Relaxed surfaces of Fe7Ti3O15 (Cc)

Miller indices refer to the conventional cell with roughly a = 9.7 Å, b = 5.2 Å, c = 21.5 Å, beta = 95.0°. A slab's termination, or an adsorbate's site, needn't be the most stable one. Unless it was free, the lattice is the bulk crystal's, which may come from another functional.

A (101) slab (42 Fe, 90 O and 18 Ti atoms), relaxed in r2SCAN with the first 60 atoms held:
150
Lattice="5.0209 0 0 0 23.8364 0 0 0 28.1167" pbc="T T F"
O 4.519 4.259 11.608
Fe 3.668 11.806 11.613
O 3.012 16.177 11.608
Fe 3.864 23.724 11.613
O 2.217 2.948 11.924
O 0.294 14.866 11.924
O 4.614 1.655 12.166
Fe 3.748 5.96 12.24
O 2.917 13.573 12.166
Fe 3.783 17.878 12.24
O 1.982 0.091 12.487
Fe 1.257 7.656 12.5
O 0.528 12.009 12.487
Fe 1.253 19.574 12.5
O 2.786 10.543 12.894
O 4.745 22.461 12.894
Ti 1.291 1.664 13.079
O 0.404 9.374 13.128
Ti 1.219 13.582 13.079
O 2.106 21.293 13.128
Fe 3.771 3.362 13.315
Fe 3.761 15.28 13.315
O 3.014 7.732 13.426
O 4.517 19.65 13.426
O 0.271 6.239 13.686
O 2.239 18.157 13.686
O 2.899 5.042 13.927
O 4.632 16.96 13.927
Ti 3.784 9.366 13.982
Ti 3.747 21.284 13.982
O 0.508 3.42 14.187
O 2.003 15.338 14.187
Fe 1.287 10.903 14.296
Fe 1.223 22.821 14.296
O 2.778 2.022 14.384
O 4.754 13.94 14.384
O 0.503 0.752 14.729
O 2.007 12.67 14.729
Ti 1.234 5.062 14.763
Ti 1.277 16.98 14.763
Fe 3.745 6.651 15.066
O 4.559 10.993 15.064
Fe 3.786 18.569 15.066
O 2.972 22.911 15.064
O 2.265 9.684 15.407
O 0.246 21.602 15.407
O 4.543 8.31 15.602
O 2.989 20.228 15.602
Fe 3.692 0.781 15.656
Fe 3.839 12.699 15.656
Fe 1.353 2.26 15.877
O 2.009 6.631 15.872
Fe 1.157 14.178 15.877
O 0.502 18.549 15.872
O 4.727 5.32 16.188
O 2.804 17.238 16.188
O 2.104 4.026 16.429
O 0.407 15.944 16.429
Fe 1.238 8.332 16.503
Fe 1.273 20.25 16.503
O 4.782 0.688 7.813
O 2.749 12.606 7.813
Fe 1.235 9.774 8
O 0.39 11.439 7.96
Fe 1.275 21.692 8.001
O 2.12 23.357 7.96
O 3.06 9.77 8.327
O 4.471 21.688 8.327
O 0.36 8.267 8.669
Ti 3.726 11.479 8.727
O 2.15 20.185 8.669
Ti 3.805 23.397 8.727
Fe 3.761 5.388 8.842
Fe 3.77 17.306 8.842
O 2.912 7.03 8.916
O 4.619 18.949 8.916
Fe 1.182 0.957 9.04
Fe 1.329 12.875 9.04
O 0.566 5.418 9.188
O 1.945 17.336 9.188
O 2.866 3.873 9.456
O 4.665 15.791 9.456
O 0.435 2.618 9.712
Ti 1.256 7.056 9.742
O 2.076 14.536 9.712
Ti 1.254 18.974 9.742
O 2.986 1.067 9.941
Fe 3.784 8.627 9.867
O 4.545 12.985 9.941
Fe 3.747 20.545 9.866
O 2.203 11.64 10.214
O 0.307 23.559 10.214
Ti 3.805 2.676 10.495
O 4.511 10.327 10.526
Ti 3.727 14.594 10.496
O 3.02 22.245 10.526
Fe 1.261 4.235 10.665
Fe 1.25 16.153 10.665
O 2.067 8.651 10.857
O 0.443 20.569 10.857
O 4.766 7.351 11.141
O 2.765 19.269 11.142
O 2.018 5.939 11.373
Fe 1.274 10.345 11.357
O 0.492 17.858 11.373
Fe 1.237 22.263 11.357
O 4.511 2.444 16.743
O 3.02 14.363 16.743
Fe 3.756 10.018 16.778
Fe 3.776 21.936 16.779
O 2.228 0.927 17.148
O 0.282 12.845 17.148
O 2.863 11.648 17.368
O 4.668 23.566 17.368
Ti 3.82 4.001 17.485
Fe 1.278 5.662 17.531
Ti 3.711 15.92 17.485
Fe 1.232 17.58 17.531
O 0.471 10.019 17.631
O 2.039 21.937 17.631
O 2.785 8.566 17.868
O 4.746 20.484 17.868
O 0.412 7.325 18.184
O 2.099 19.243 18.184
Ti 1.219 11.667 18.402
Ti 1.291 23.586 18.402
Fe 3.79 1.22 18.519
O 2.953 5.769 18.513
Fe 3.741 13.138 18.519
O 4.578 17.688 18.513
O 0.295 4.417 18.626
O 2.215 16.335 18.626
O 3.072 2.97 18.925
Ti 3.727 7.393 18.863
O 4.459 14.888 18.925
Ti 3.804 19.312 18.864
O 0.481 1.291 19.331
Fe 1.253 2.966 19.269
Fe 1.055 8.903 19.336
O 2.03 13.209 19.331
Fe 1.257 14.884 19.268
Fe 1.455 20.822 19.335
O 4.647 11.857 19.583
O 2.884 23.776 19.583
O 1.932 10.448 19.862
O 0.578 22.366 19.862
Fe 3.756 10.332 20.168
Fe 3.775 22.25 20.168
O 4.332 8.499 20.281
O 3.199 20.417 20.281

A (31-1) slab (56 Fe, 120 O and 24 Ti atoms, net moment 2 μB), relaxed in r2SCAN with the first 90 atoms held:
200
Lattice="8.9734 0 0 3.764 20.8641 0 0 0 25.6036" pbc="T T F"
O 10.042 17.356 10.822
O 12.231 20.666 10.809
O 3.509 0.572 10.884
O 5.739 4.032 10.935
O 2.809 8.229 10.877
O 6.788 8.918 10.889
O 9.008 12.489 10.935
O 3.911 13.15 10.907
O 6.144 16.639 10.885
O 9.67 4.778 10.965
Fe 7.994 10.768 11.09
Fe 1.461 0.342 11.196
Fe 4.713 2.442 11.24
Fe 7.736 4.409 11.231
Fe 1.804 6.538 11.228
Fe 4.883 8.563 11.202
Fe 5.127 14.841 11.233
Fe 8.207 16.969 11.206
Fe 11.244 18.995 11.208
Fe 11.028 12.876 11.274
Fe 7.975 1.554 11.634
Fe 5.041 5.791 11.646
Ti 2.241 9.957 11.605
Fe 11.438 16.221 11.627
Ti 5.537 18.236 11.628
Ti 8.549 20.391 11.644
Ti 2.039 3.66 11.685
Ti 8.105 7.805 11.651
Fe 5.248 11.991 11.714
Ti 8.376 14.093 11.706
O 3.166 5.387 11.932
O 9.353 9.536 11.88
O 4.204 10.295 11.882
O 3.737 17.864 11.935
O 7.564 18.721 11.921
O 5.99 1.147 11.962
O 0.995 2.118 11.999
O 7.097 6.268 11.954
O 6.596 13.686 11.999
O 10.413 14.527 12.031
O 9.697 7.033 12.73
O 3.633 2.825 12.771
O 6.884 11.115 12.819
O 2.123 11.626 12.778
O 8.23 15.868 12.775
O 10.198 19.46 12.803
O 5.325 20.021 12.801
O 7.772 3.307 12.922
O 4.887 7.486 12.875
O 4.113 15.32 12.874
O 5.828 17.512 13.548
O 8.017 20.822 13.535
O 8.268 0.728 13.609
O 7.568 8.385 13.602
O 2.574 9.075 13.615
O 8.671 13.306 13.632
O 10.903 16.795 13.611
O 1.525 4.188 13.66
O 5.456 4.934 13.69
O 4.794 12.645 13.661
Fe 3.78 10.924 13.815
Fe 6.22 0.498 13.921
Fe 9.643 8.719 13.928
Fe 3.993 17.125 13.932
Fe 7.03 19.151 13.933
Fe 0.499 2.598 13.965
Fe 3.522 4.565 13.956
Fe 6.563 6.694 13.954
Fe 6.814 13.032 13.999
Fe 9.887 14.997 13.959
Ti 7.001 10.113 14.33
Fe 3.762 1.71 14.36
Ti 6.799 3.816 14.411
Fe 9.8 5.947 14.371
Ti 3.891 7.961 14.377
Fe 10.007 12.147 14.439
Ti 4.162 14.249 14.431
Fe 7.224 16.378 14.352
Ti 10.296 18.392 14.354
Ti 4.335 20.547 14.37
O 5.139 9.692 14.605
O 8.963 10.451 14.607
O 12.323 18.877 14.646
O 1.776 1.303 14.687
O 5.755 2.274 14.724
O 7.926 5.543 14.657
O 2.883 6.424 14.679
O 11.355 13.842 14.724
O 8.496 18.02 14.66
O 6.199 14.683 14.756
O 4.435 7.138 7.476
O 6.347 10.934 7.532
O 7.383 2.911 7.558
O 3.501 15.116 7.58
O 4.898 19.663 7.579
O 7.436 0.024 8.018
O 3.854 12.211 8.048
O 2.054 8.907 8.121
O 10.031 16.349 8.133
O 1.155 3.983 8.186
O 4.908 4.553 8.222
O 7.151 8.059 8.167
O 8.29 13.062 8.17
O 5.526 17.122 8.218
O 7.64 20.536 8.173
Fe 5.977 6.477 8.441
Fe 3.087 10.589 8.439
Fe 8.976 2.542 8.492
Fe 6.492 12.547 8.51
Fe 9.283 14.664 8.511
Fe 3.744 16.725 8.508
Fe 6.436 18.977 8.453
Fe 5.69 0.194 8.625
Fe 3.042 4.406 8.637
Fe 9.196 8.425 8.588
Ti 6.301 3.503 8.831
Ti 3.43 7.705 8.774
Ti 6.48 9.717 8.782
Ti 3.625 13.846 8.813
Ti 3.716 20.208 8.776
Fe 3.046 1.228 9
O 7.378 5.267 9.037
Fe 9.279 5.542 8.961
O 7.948 17.822 9.049
Ti 9.807 17.851 9.03
O 11.752 18.394 9.042
O 1.092 1.078 9.065
O 8.477 10.16 9.12
Fe 9.49 11.815 9.078
O 5.671 14.168 9.094
Fe 6.638 15.872 9.079
O 5.211 1.907 9.234
O 2.308 6.174 9.186
O 4.578 9.37 9.154
O 10.738 13.559 9.294
O 4.96 6.878 10.01
O 7.896 2.717 10.078
O 9.102 7.299 10.138
O 2.091 11.003 10.117
O 6.395 11.477 10.106
O 3.591 15.693 10.133
O 5.47 19.359 10.126
O 9.586 19.827 10.12
O 2.996 3.101 10.158
O 8.241 15.17 10.151
O 8.4 3.058 15.492
O 5.519 7.227 15.456
O 2.674 11.256 15.499
O 6.827 11.756 15.452
O 8.802 15.429 15.518
O 4.051 16.014 15.51
O 5.999 19.701 15.492
O 10.061 20.163 15.457
O 3.475 3.43 15.606
O 9.614 7.611 15.562
O 0.079 0.124 16.328
O 10.657 17.721 16.336
O 6.295 4.331 16.437
O 3.421 8.522 16.41
O 9.438 12.667 16.372
O 4.439 13.516 16.431
O 6.594 16.958 16.363
O 4.118 0.928 16.527
O 7.333 9.317 16.501
Fe 2.203 0.784 16.601
O 1.235 5.093 16.627
Fe 5.443 8.982 16.598
Fe 8.473 11.009 16.563
Fe 8.293 4.894 16.654
Fe 5.795 15.133 16.667
Fe 11.542 16.085 16.682
Fe 5.21 2.702 16.816
Fe 2.396 6.81 16.82
Fe 2.53 13.064 16.794
Fe 8.727 17.361 16.784
Fe 11.992 19.268 16.887
Fe 8.426 1.862 16.972
Fe 5.595 6.108 17.022
Fe 5.776 12.188 17.025
Ti 6.221 18.644 16.973
Ti 2.684 10.317 17.079
Ti 8.756 14.505 17.131
Ti 9.376 20.576 17.106
Ti 2.627 3.783 17.182
Ti 8.824 8.011 17.169
O 9.825 9.82 17.299
O 6.612 1.525 17.362
O 1.35 2.346 17.44
O 3.815 5.764 17.395
O 7.517 6.579 17.419
O 4.874 10.599 17.391
O 6.987 13.769 17.444
O 8.021 19.16 17.45
O 10.747 14.629 17.496
O 4.597 18.618 17.698
O 2.633 11.76 18.114
O 8.583 16.015 18.067
O 10.703 19.863 18.072
O 4.004 3.221 18.167
O 10.164 7.389 18.15

A (31-1) slab (56 Fe, 120 O and 24 Ti atoms, net moment 1.9 μB), relaxed in r2SCAN with the first 90 atoms held:
200
Lattice="8.9734 0 0 3.764 20.8641 0 0 0 25.6036" pbc="T T F"
O 10.042 17.356 10.822
O 12.231 20.666 10.809
O 3.509 0.572 10.884
O 5.739 4.032 10.935
O 2.809 8.229 10.877
O 6.788 8.918 10.889
O 9.008 12.489 10.935
O 3.911 13.15 10.907
O 6.144 16.639 10.885
O 9.67 4.778 10.965
Fe 7.994 10.768 11.09
Fe 1.461 0.342 11.196
Fe 4.713 2.442 11.24
Fe 7.736 4.409 11.231
Fe 1.804 6.538 11.228
Fe 4.883 8.563 11.202
Fe 5.127 14.841 11.233
Fe 8.207 16.969 11.206
Fe 11.244 18.995 11.208
Fe 11.028 12.876 11.274
Fe 7.975 1.554 11.634
Fe 5.041 5.791 11.646
Ti 2.241 9.957 11.605
Fe 11.438 16.221 11.627
Ti 5.537 18.236 11.628
Ti 8.549 20.391 11.644
Ti 2.039 3.66 11.685
Ti 8.105 7.805 11.651
Fe 5.248 11.991 11.714
Ti 8.376 14.093 11.706
O 3.166 5.387 11.932
O 9.353 9.536 11.88
O 4.204 10.295 11.882
O 3.737 17.864 11.935
O 7.564 18.721 11.921
O 5.99 1.147 11.962
O 0.995 2.118 11.999
O 7.097 6.268 11.954
O 6.596 13.686 11.999
O 10.413 14.527 12.031
O 9.697 7.033 12.73
O 3.633 2.825 12.771
O 6.884 11.115 12.819
O 2.123 11.626 12.778
O 8.23 15.868 12.775
O 10.198 19.46 12.803
O 5.325 20.021 12.801
O 7.772 3.307 12.922
O 4.887 7.486 12.875
O 4.113 15.32 12.874
O 5.828 17.512 13.548
O 8.017 20.822 13.535
O 8.268 0.728 13.609
O 7.568 8.385 13.602
O 2.574 9.075 13.615
O 8.671 13.306 13.632
O 10.903 16.795 13.611
O 1.525 4.188 13.66
O 5.456 4.934 13.69
O 4.794 12.645 13.661
Fe 3.78 10.924 13.815
Fe 6.22 0.498 13.921
Fe 9.643 8.719 13.928
Fe 3.993 17.125 13.932
Fe 7.03 19.151 13.933
Fe 0.499 2.598 13.965
Fe 3.522 4.565 13.956
Fe 6.563 6.694 13.954
Fe 6.814 13.032 13.999
Fe 9.887 14.997 13.959
Ti 7.001 10.113 14.33
Fe 3.762 1.71 14.36
Ti 6.799 3.816 14.411
Fe 9.8 5.947 14.371
Ti 3.891 7.961 14.377
Fe 10.007 12.147 14.439
Ti 4.162 14.249 14.431
Fe 7.224 16.378 14.352
Ti 10.296 18.392 14.354
Ti 4.335 20.547 14.37
O 5.139 9.692 14.605
O 8.963 10.451 14.607
O 12.323 18.877 14.646
O 1.776 1.303 14.687
O 5.755 2.274 14.724
O 7.926 5.543 14.657
O 2.883 6.424 14.679
O 11.355 13.842 14.724
O 8.496 18.02 14.66
O 6.199 14.683 14.756
O 4.434 7.151 7.483
O 6.345 10.944 7.537
O 7.377 2.913 7.564
O 3.497 15.113 7.58
O 4.897 19.665 7.577
O 7.445 0.031 8.019
O 3.828 12.207 8.038
O 2.031 8.899 8.129
O 10.037 16.358 8.137
O 1.15 3.99 8.184
O 4.896 4.561 8.221
O 7.165 8.078 8.163
O 8.299 13.069 8.168
O 5.519 17.123 8.217
O 7.63 20.539 8.176
Fe 5.964 6.478 8.444
Fe 3.057 10.587 8.43
Fe 8.974 2.548 8.493
Fe 9.131 8.449 8.54
Fe 6.505 12.559 8.51
Fe 9.291 14.674 8.515
Fe 3.738 16.725 8.509
Fe 6.435 18.984 8.451
Fe 5.692 0.196 8.614
Fe 3.035 4.399 8.636
Ti 6.289 3.502 8.832
Ti 3.411 7.705 8.778
Ti 6.453 9.734 8.794
Ti 3.624 13.843 8.809
Ti 3.716 20.211 8.775
Fe 3.044 1.226 9.003
O 7.365 5.27 9.037
Fe 9.265 5.552 8.971
O 7.945 17.819 9.05
Ti 9.804 17.862 9.034
O 11.752 18.398 9.046
O 1.09 1.083 9.07
O 8.484 10.168 9.129
Fe 9.497 11.821 9.078
O 5.67 14.169 9.089
Fe 6.635 15.879 9.074
O 5.204 1.917 9.237
O 2.319 6.172 9.189
O 4.57 9.378 9.153
O 10.738 13.563 9.298
O 4.96 6.883 10.015
O 7.897 2.725 10.084
O 9.094 7.3 10.141
O 2.093 11.008 10.12
O 6.395 11.475 10.1
O 3.591 15.693 10.134
O 5.471 19.361 10.129
O 9.582 19.823 10.125
O 2.992 3.102 10.159
O 8.239 15.171 10.151
O 8.399 3.057 15.491
O 5.51 7.229 15.459
O 2.673 11.257 15.5
O 6.829 11.757 15.453
O 8.8 15.426 15.519
O 4.05 16.007 15.518
O 5.999 19.701 15.492
O 10.06 20.164 15.456
O 3.474 3.437 15.599
O 9.614 7.612 15.564
O 0.079 0.128 16.327
O 10.658 17.724 16.336
O 6.292 4.331 16.435
O 3.415 8.524 16.414
O 9.438 12.666 16.374
O 4.439 13.514 16.434
O 6.593 16.953 16.365
O 4.118 0.933 16.512
O 7.333 9.319 16.502
Fe 2.203 0.792 16.6
O 1.231 5.095 16.625
Fe 5.442 8.981 16.598
Fe 8.472 11.01 16.564
Fe 8.29 4.895 16.651
Fe 5.779 15.133 16.659
Fe 11.538 16.085 16.682
Fe 5.212 2.702 16.814
Fe 2.39 6.813 16.822
Fe 2.531 13.061 16.795
Fe 8.726 17.363 16.785
Fe 11.994 19.271 16.883
Fe 8.425 1.864 16.974
Fe 5.588 6.108 17.019
Fe 5.78 12.185 17.028
Ti 6.221 18.642 16.971
Ti 2.68 10.316 17.079
Ti 8.758 14.508 17.133
Ti 9.375 20.577 17.106
Ti 2.629 3.791 17.18
Ti 8.818 8.01 17.168
O 9.823 9.822 17.3
O 6.61 1.525 17.363
O 1.35 2.353 17.439
O 3.805 5.758 17.394
O 7.513 6.58 17.417
O 4.877 10.599 17.392
O 6.983 13.782 17.439
O 8.017 19.166 17.45
O 10.749 14.627 17.497
O 4.598 18.622 17.697
O 2.634 11.759 18.116
O 8.589 16.016 18.069
O 10.702 19.864 18.069
O 4.003 3.217 18.162
O 10.158 7.391 18.152

A (100) slab (42 Fe, 90 O and 18 Ti atoms), relaxed in r2SCAN with the first 62 atoms held:
150
Lattice="5.0209 0 0 0 20.9103 0 0 0 29.3581" pbc="T T F"
O 2.778 0.739 11.633
O 2.243 11.194 11.633
O 0.508 2.096 12.023
O 4.513 12.551 12.023
Fe 1.257 6.651 12.21
Fe 3.763 17.107 12.21
Fe 1.329 9.542 12.288
Fe 3.692 19.997 12.288
O 2.899 3.683 12.447
O 2.122 14.138 12.447
O 0.271 4.874 12.715
O 4.75 15.329 12.715
Fe 1.353 0.347 13.093
O 3.014 6.343 13.087
Fe 3.668 10.803 13.093
O 2.007 16.798 13.087
Ti 1.234 3.361 13.218
Ti 3.787 13.816 13.218
O 0.404 7.964 13.484
O 4.616 18.42 13.484
O 2.786 9.127 13.746
O 2.235 19.582 13.746
O 4.493 0.177 13.973
O 0.528 10.632 13.973
Fe 3.745 4.687 14.143
Fe 1.275 15.142 14.143
O 2.104 1.735 14.317
Ti 3.784 7.608 14.26
O 2.917 12.19 14.317
Ti 1.236 18.064 14.26
O 4.727 3.014 14.624
O 0.294 13.469 14.624
O 2.009 4.341 14.87
O 3.012 14.796 14.87
Ti 3.802 1.371 15.155
Fe 1.287 8.883 15.174
Ti 1.219 11.826 15.155
Fe 3.734 19.339 15.174
O 4.543 5.983 15.309
O 0.478 16.438 15.309
O 2.265 7.318 15.692
O 2.756 17.773 15.692
O 4.559 8.653 15.912
O 0.462 19.108 15.912
Fe 1.26 2.825 16.063
Fe 1.238 5.636 16.141
Fe 3.761 13.28 16.063
Fe 3.783 16.091 16.141
O 2.007 10.321 16.29
O 3.014 20.776 16.29
O 0.267 1.166 16.493
O 4.754 11.621 16.493
O 3.018 2.523 16.883
O 2.003 12.978 16.883
Fe 3.768 7.079 17.07
Fe 3.839 9.969 17.148
Fe 1.253 17.534 17.07
Fe 1.182 20.425 17.148
O 0.389 4.11 17.307
O 4.632 14.565 17.307
O 2.782 5.301 17.575
O 2.239 15.756 17.575
O 0.462 3.153 7.61
O 4.559 13.608 7.61
O 2.964 4.37 7.796
Fe 3.823 6.038 7.835
O 2.057 14.826 7.796
Fe 1.198 16.493 7.835
O 0.628 5.924 8.199
O 4.393 16.379 8.199
Ti 4.037 3 8.503
Ti 0.984 13.456 8.503
O 2.949 7.485 8.625
O 2.071 17.94 8.625
O 0.348 8.637 8.889
Fe 1.282 10.21 8.898
O 4.673 19.092 8.889
Fe 3.739 20.666 8.898
Fe 1.408 4.269 8.974
Fe 3.613 14.724 8.974
O 3.118 10.224 9.173
O 1.903 20.679 9.173
Ti 1.328 7.142 9.424
Ti 3.693 17.597 9.424
O 4.6 1.316 9.48
O 0.421 11.771 9.48
O 2.256 2.572 9.747
O 2.765 13.028 9.747
O 4.629 3.946 10.008
O 0.391 14.401 10.008
Fe 3.838 8.495 10.188
Fe 1.183 18.95 10.188
Ti 1.317 1.02 10.339
Ti 3.704 11.475 10.339
O 2.075 5.504 10.412
O 2.946 15.959 10.412
O 4.8 6.896 10.829
O 0.221 17.351 10.829
O 2.102 8.222 11.064
O 2.919 18.677 11.064
Fe 3.766 2.428 11.222
Fe 1.255 12.883 11.222
Fe 3.769 5.232 11.265
Fe 1.251 15.687 11.265
O 4.539 9.901 11.43
O 0.482 20.356 11.43
O 0.47 6.795 17.94
O 4.551 17.25 17.94
Fe 3.716 0.813 18.097
Ti 3.741 3.752 18.077
Fe 1.305 11.268 18.097
Ti 1.28 14.207 18.077
O 2.884 8.399 18.28
O 2.137 18.854 18.28
O 0.305 9.647 18.522
O 4.716 20.102 18.523
O 1.989 0.623 18.853
O 3.032 11.079 18.853
Fe 1.228 5.094 18.966
Fe 3.793 15.549 18.966
O 4.557 2.236 19.163
Ti 1.239 8.041 19.24
O 0.464 12.691 19.163
Ti 3.782 18.496 19.24
O 2.229 3.507 19.509
O 2.792 13.962 19.509
O 4.502 4.827 19.729
O 0.519 15.282 19.729
Fe 3.731 9.48 19.912
Fe 1.29 19.935 19.912
O 1.929 6.413 20.124
O 3.091 16.868 20.124
Ti 1.228 1.979 20.439
Fe 3.734 6.363 20.431
O 4.7 7.914 20.447
Ti 3.793 12.435 20.439
Fe 1.287 16.818 20.431
O 0.321 18.369 20.447
O 2.058 9.097 20.708
O 2.963 19.552 20.708
Fe 3.784 3.278 20.837
Fe 1.237 13.733 20.837
O 0.534 0.311 21.103
O 4.487 10.766 21.103
Fe 3.737 0.165 21.385
Fe 1.284 10.62 21.385
O 2.811 1.777 21.486
O 2.21 12.232 21.486
O 0.41 3.034 21.598
O 4.611 13.489 21.598

A (103) slab (56 Fe, 120 O and 24 Ti atoms), relaxed in r2SCAN with the first 90 atoms held:
200
Lattice="5.0209 0 0 0 37.4334 0 0 0 25.5906" pbc="T T F"
O 2.007 4.566 10.847
O 0.503 23.283 10.847
O 0.404 0.903 10.923
O 0.407 8.256 10.869
O 2.122 12.074 10.894
O 0.478 15.745 10.896
O 2.106 19.62 10.923
O 2.104 26.972 10.869
O 0.389 30.791 10.894
O 2.032 34.462 10.896
Fe 1.25 10.299 11.114
Fe 1.253 17.804 11.147
Fe 1.26 29.016 11.114
Fe 1.257 36.521 11.147
Fe 1.157 6.431 11.182
Fe 1.275 14.025 11.174
Fe 1.353 25.148 11.182
Fe 1.235 32.741 11.174
Fe 1.287 2.796 11.267
Fe 1.223 21.512 11.267
Ti 3.787 12.472 11.628
Ti 3.744 31.189 11.628
Ti 3.784 1.284 11.687
Fe 3.839 5.015 11.659
Ti 3.73 8.68 11.677
Fe 3.783 16.176 11.688
Ti 3.747 20.001 11.687
Fe 3.692 23.731 11.659
Ti 3.802 27.397 11.677
Fe 3.748 34.892 11.688
O 4.559 3.226 11.909
O 3.038 7.01 11.867
O 4.513 10.748 11.864
O 3.012 14.374 11.9
O 4.517 18.293 11.937
O 2.972 21.942 11.909
O 4.493 25.727 11.867
O 3.018 29.465 11.864
O 4.519 33.091 11.9
O 3.014 37.01 11.937
O 2.243 9.593 12.676
O 0.267 28.31 12.676
O 2.265 2.217 12.811
O 0.294 13.351 12.779
O 2.239 17.083 12.848
O 0.246 20.934 12.811
O 2.217 32.067 12.779
O 0.271 35.799 12.848
O 0.276 5.89 12.897
O 2.235 24.606 12.897
O 4.543 1.082 13.611
O 2.915 4.956 13.638
O 4.518 8.62 13.562
O 2.917 12.309 13.583
O 4.632 16.127 13.608
O 2.989 19.799 13.611
O 4.616 23.673 13.638
O 3.014 27.336 13.562
O 4.614 31.026 13.583
O 2.899 34.844 13.608
Fe 3.761 14.353 13.829
Fe 3.771 33.069 13.829
Fe 3.768 3.141 13.862
Fe 3.668 10.485 13.896
Fe 3.786 18.078 13.889
Fe 3.763 21.857 13.862
Fe 3.864 29.202 13.896
Fe 3.745 36.795 13.889
Fe 3.797 6.849 13.981
Fe 3.734 25.566 13.981
Ti 1.277 16.526 14.343
Ti 1.234 35.242 14.343
Fe 1.238 1.513 14.403
Ti 1.274 5.338 14.402
Fe 1.329 9.068 14.374
Ti 1.219 12.733 14.392
Fe 1.273 20.229 14.403
Ti 1.236 24.055 14.402
Fe 1.182 27.785 14.374
Ti 1.291 31.45 14.392
O 2.049 7.279 14.624
O 0.528 11.064 14.582
O 2.003 14.802 14.579
O 0.502 18.427 14.615
O 0.462 25.996 14.624
O 1.982 29.781 14.582
O 0.508 33.518 14.579
O 2.009 37.144 14.615
O 0.504 3.63 14.652
O 2.007 22.347 14.652
O 0.225 5.233 7.509
O 2.282 9.112 7.525
O 2.285 23.95 7.509
O 0.229 27.829 7.525
O 2.341 16.529 7.596
O 0.17 35.246 7.596
O 2.88 4.01 8.136
O 4.77 15.115 8.09
O 4.651 22.726 8.136
O 2.762 33.832 8.09
O 4.559 0.68 8.186
O 4.638 8.005 8.173
O 3.117 11.826 8.191
O 2.973 19.396 8.186
O 2.893 26.721 8.173
O 4.415 30.543 8.191
Fe 3.942 6.229 8.427
Fe 3.703 9.966 8.446
Fe 3.59 24.946 8.427
Fe 3.829 28.683 8.446
Fe 3.536 17.631 8.541
Fe 3.995 36.348 8.541
Fe 3.78 2.44 8.576
Fe 3.747 13.656 8.567
Fe 3.752 21.157 8.576
Fe 3.784 32.373 8.567
Ti 1.296 4.659 8.797
Ti 1.302 8.406 8.789
Ti 1.202 15.929 8.81
Ti 1.215 23.376 8.797
Ti 1.209 27.123 8.789
Ti 1.308 34.646 8.81
Fe 1.28 0.902 9.048
O 2.097 6.635 9.03
Fe 1.392 12.044 9.017
Fe 1.231 19.618 9.048
O 0.414 25.352 9.03
Fe 1.118 30.761 9.017
O 0.447 10.361 9.125
O 0.359 17.836 9.052
O 2.064 29.078 9.125
O 2.152 36.553 9.052
O 0.547 2.928 9.232
O 1.964 21.645 9.232
O 2.027 14.163 9.252
O 0.484 32.879 9.252
O 4.737 5.595 10.029
O 2.794 24.311 10.029
O 2.789 9.332 10.098
O 4.782 12.995 10.14
O 2.738 16.923 10.144
O 4.743 28.049 10.098
O 2.749 31.712 10.14
O 4.793 35.64 10.144
O 2.798 1.802 10.169
O 4.734 20.518 10.169
O 4.776 13.714 15.395
O 2.756 32.431 15.395
O 2.7 2.495 15.491
O 2.795 17.327 15.467
O 4.832 21.212 15.491
O 4.736 36.044 15.467
O 4.743 6.342 15.556
O 2.771 9.864 15.579
O 2.789 25.059 15.556
O 4.76 28.581 15.579
O 2.007 12.662 16.266
O 0.503 31.379 16.266
O 0.277 1.499 16.373
O 1.831 5.165 16.395
O 2.233 20.216 16.372
O 0.68 23.882 16.395
Fe 1.198 7.337 16.486
O 0.417 16.387 16.545
Fe 1.312 26.054 16.486
O 2.093 35.104 16.545
Fe 0.997 3.471 16.622
Fe 1.194 14.593 16.584
Fe 1.513 22.188 16.622
Fe 1.316 33.31 16.584
Fe 1.313 18.444 16.75
Fe 1.198 37.161 16.75
O 0.317 9.092 16.782
O 2.193 27.809 16.782
Fe 3.8 13.137 16.94
Fe 3.731 31.853 16.94
Ti 3.621 2.01 16.97
Fe 3.619 5.518 16.982
Fe 1.211 10.923 16.951
Ti 3.549 16.617 17.044
Ti 3.91 20.727 16.97
Fe 3.913 24.235 16.983
Fe 1.3 29.64 16.951
Ti 3.982 35.334 17.044
Ti 3.488 9.226 17.167
Ti 4.043 27.943 17.167
O 2.929 7.475 17.383
O 2.981 14.892 17.416
O 4.602 26.192 17.383
O 4.55 33.609 17.416
O 2.677 0.601 17.536
O 4.249 3.762 17.537
O 4.855 19.319 17.536
O 3.282 22.479 17.537
O 4.734 11.76 17.551
O 2.798 30.476 17.551
O 2.607 17.668 18.035
O 4.925 36.385 18.035
O 2.474 10.277 18.186
O 0.037 28.994 18.186
